Relaxed crystal structures

AuRuF7 (P-1), relaxed in r2SCAN+rVV10:
{"group": "P-1", "cell": {"a": 3.938, "b": 4.639, "c": 7.147, "alpha": 92.24, "beta": 98.74, "gamma": 112.93}, "sites": [["Au", "1a", 0, 0, 0], ["Ru", "1b", 0, 0, 0.5], ["F", "1f", 0.5, 0, 0.5], ["F", "2i", 0.0103, 0.1873, 0.2561], ["F", "2i", 0.2359, 0.3942, 0.6311], ["F", "2i", 0.288, 0.7745, 0.1067]]}

AuRuF7 (P-1), relaxed in r2SCAN+rVV10:
{"group": "P-1", "cell": {"a": 7.379, "b": 7.182, "c": 5.141, "alpha": 111.43, "beta": 102.3, "gamma": 86.06}, "sites": [["Ru", "1a", 0, 0, 0], ["Ru", "1d", 0.5, 0, 0], ["Au", "1c", 0, 0.5, 0], ["Au", "1e", 0.5, 0.5, 0], ["F", "2i", 0.2353, 0.0806, 0.9334], ["F", "2i", 0.9549, 0.2913, 0.1565], ["F", "2i", 0.1265, 0.0078, 0.3511], ["F", "2i", 0.5982, 0.2277, 0.9465], ["F", "2i", 0.5203, 0.1511, 0.3784], ["F", "2i", 0.2184, 0.5778, 0.2943], ["F", "2i", 0.7204, 0.6144, 0.2752]]}

AuRuF7 (P21/c), relaxed in r2SCAN+rVV10:
{"group": "P2_1/n", "cell": {"a": 9.947, "b": 5.034, "c": 13.541, "beta": 130.73}, "sites": [["Au", "4e", 0.2531, 0.782, 0.359], ["Ru", "4e", 0.2505, 0.2758, 0.5557], ["F", "4e", 0.3256, 0.9676, 0.2649], ["F", "4e", 0.1606, 0.5833, 0.441], ["F", "4e", 0.3434, 0.1363, 0.4751], ["F", "4e", 0.1696, 0.4231, 0.6306], ["F", "4e", 0.3377, 0.9844, 0.6611], ["F", "4e", 0.465, 0.4612, 0.6668], ["F", "4e", 0.0412, 0.1045, 0.426]]}

AuRuF7 (P21/m), relaxed in r2SCAN+rVV10:
{"group": "P2_1/m", "cell": {"a": 5.765, "b": 7.387, "c": 6.494, "beta": 105.05}, "sites": [["Au", "2a", 0, 0, 0], ["Ru", "2e", 0.3219, 0.25, 0.6973], ["F", "2e", 0.2353, 0.25, 0.4027], ["F", "2e", 0.375, 0.25, 0.9937], ["F", "2e", 0.8634, 0.25, 0.0359], ["F", "4f", 0.0795, 0.0707, 0.698], ["F", "4f", 0.4557, 0.5706, 0.2948]]}

AuRuF7 (P21/c), relaxed in r2SCAN+rVV10:
{"group": "P2_1/n", "cell": {"a": 8.47, "b": 5.461, "c": 12.043, "beta": 111.95}, "sites": [["Au", "4e", 0.2053, 0.741, 0.3562], ["Ru", "4e", 0.2961, 0.2371, 0.5773], ["F", "4e", 0.2579, 0.932, 0.2273], ["F", "4e", 0.1796, 0.5318, 0.4969], ["F", "4e", 0.148, 0.0582, 0.4396], ["F", "4e", 0.4363, 0.4216, 0.7018], ["F", "4e", 0.3907, 0.9481, 0.6489], ["F", "4e", 0.4506, 0.2574, 0.501], ["F", "4e", 0.1338, 0.2235, 0.6452]]}

AuRuF7 (C2/c), relaxed in r2SCAN+rVV10:
{"group": "C2/c", "cell": {"a": 13.116, "b": 6.36, "c": 7.537, "beta": 118.15}, "sites": [["Au", "4a", 0, 0, 0], ["Ru", "4c", 0.25, 0.25, 0], ["F", "4e", 0, 0.1225, 0.25], ["F", "8f", 0.1218, 0.2623, 1.0529], ["F", "8f", 0.1478, 0.2905, 0.7285], ["F", "8f", 0.2727, 0.5369, 0.0344]]}

AuRuF7 (P-1), relaxed in r2SCAN+rVV10:
{"group": "P-1", "cell": {"a": 4.778, "b": 10.874, "c": 5.253, "alpha": 75.62, "beta": 71.53, "gamma": 82.22}, "sites": [["Au", "2i", 0.252, 1.0252, 0.834], ["Ru", "2i", 0.8221, 0.3125, 0.9342], ["F", "2i", 0.6762, 1.0605, 0.6059], ["F", "2i", 0.1269, 0.2074, 0.7059], ["F", "2i", 0.596, 0.1561, 1.0767], ["F", "2i", 0.0213, 0.2502, 0.193], ["F", "2i", 0.6333, 0.3521, 0.6671], ["F", "2i", 0.0411, 0.4501, 0.7774], ["F", "2i", 0.5278, 0.3897, 0.167]]}

AuRuF7 (P21), relaxed in r2SCAN+rVV10:
{"group": "P2_1", "cell": {"a": 8.702, "b": 5.541, "c": 5.51, "beta": 107.97}, "sites": [["Au", "2a", 0.1542, 0.741, 0.2069], ["Ru", "2a", 0.2852, 0.2029, 0.6531], ["F", "2a", 1.0134, 0.9836, 0.9549], ["F", "2a", 0.3064, 0.5, 0.4814], ["F", "2a", 0.3133, 0.0335, 0.3626], ["F", "2a", 0.2573, 0.3723, 0.9222], ["F", "2a", 0.2721, 0.9068, 0.7951], ["F", "2a", 0.0632, 0.2019, 0.489], ["F", "2a", 0.5062, 0.2031, 0.8001]]}

AuRuF7 (P212121), relaxed in r2SCAN+rVV10:
{"group": "P2_12_12_1", "cell": {"a": 16.593, "b": 5.572, "c": 5.564}, "sites": [["Au", "4a", 0.0748, 0.7909, 0.3844], ["Ru", "4a", 0.1422, 0.2509, 0.7661], ["F", "4a", 0.0068, 0.0264, 0.1899], ["F", "4a", 0.1452, 0.5519, 0.5948], ["F", "4a", 0.1526, 0.0869, 0.4613], ["F", "4a", 0.1305, 0.4161, 0.0492], ["F", "4a", 0.1442, 0.9578, 0.9171], ["F", "4a", 0.0307, 0.2333, 0.7244], ["F", "4a", 0.2529, 0.2702, 0.7787]]}

AuRuF7 (P212121), relaxed in r2SCAN+rVV10:
{"group": "P2_12_12_1", "cell": {"a": 17.036, "b": 5.315, "c": 5.489}, "sites": [["Au", "4a", 0.0742, 0.7249, 0.3882], ["Ru", "4a", 0.1465, 0.2429, 0.7767], ["F", "4a", -0.0168, -0.0976, 0.2114], ["F", "4a", 0.1667, 0.5429, 0.5847], ["F", "4a", 0.1263, 0.0782, 0.4698], ["F", "4a", 0.1671, 0.4179, 0.0573], ["F", "4a", 0.1219, 0.9492, 0.9369], ["F", "4a", 0.0418, 0.3472, 0.7846], ["F", "4a", 0.25, 0.1496, 0.7465]]}

AuRuF7 (P21/c), relaxed in r2SCAN+rVV10:
{"group": "P2_1/n", "cell": {"a": 16.747, "b": 5.294, "c": 5.52, "beta": 90.89}, "sites": [["Au", "4e", 0.3254, 0.7273, 0.8922], ["Ru", "4e", 0.3979, 0.2467, 0.2836], ["F", "4e", 0.2321, 0.9034, 0.7125], ["F", "4e", 0.4204, 0.5474, 0.095], ["F", "4e", 0.3763, 0.0843, 0.9768], ["F", "4e", 0.4207, 0.4169, 0.5657], ["F", "4e", 0.3701, 0.9529, 0.4389], ["F", "4e", 0.2925, 0.3609, 0.2875], ["F", "4e", 0.5023, 0.1428, 0.2574]]}

AuRuF7 (Pnma), relaxed in r2SCAN+rVV10:
{"group": "Pnma", "cell": {"a": 12.565, "b": 7.372, "c": 5.787}, "sites": [["Au", "4a", 0, 0, 0], ["Ru", "4c", 0.8484, 0.25, 0.4075], ["F", "4c", 0.7012, 0.25, 0.4048], ["F", "4c", 0.9964, 0.25, 0.3757], ["F", "4c", 0.0146, 0.25, 0.8507], ["F", "8d", 0.8491, 0.0703, 0.1662], ["F", "8d", 0.8517, 0.0701, 0.6268]]}

AuRuF7 (P21/c), relaxed in HSE06+D3:
{"group": "P2_1/n", "cell": {"a": 17.303, "b": 5.468, "c": 5.718, "beta": 91.47}, "sites": [["Au", "4e", 0.3215, 0.728, 0.889], ["Ru", "4e", 0.3959, 0.2396, 0.2687], ["F", "4e", 0.2344, 0.9147, 0.7133], ["F", "4e", 0.4096, 0.5284, 0.0806], ["F", "4e", 0.3754, 0.0667, 0.9809], ["F", "4e", 0.4157, 0.416, 0.532], ["F", "4e", 0.379, 0.9589, 0.43], ["F", "4e", 0.2922, 0.3197, 0.2775], ["F", "4e", 0.498, 0.1676, 0.2391]]}

AuRuF7 (P21/m), relaxed in HSE06+D3:
{"group": "P2_1/m", "cell": {"a": 6.033, "b": 7.494, "c": 6.565, "beta": 104.24}, "sites": [["Au", "2a", 0, 0, 0], ["Ru", "2e", 0.327, 0.25, 0.7049], ["F", "2e", 0.2384, 0.25, 0.4176], ["F", "2e", 0.3849, 0.25, 0.9947], ["F", "2e", 0.8792, 0.25, 0.0343], ["F", "4f", 0.0982, 0.0735, 0.7108], ["F", "4f", 0.4637, 0.5754, 0.2932]]}
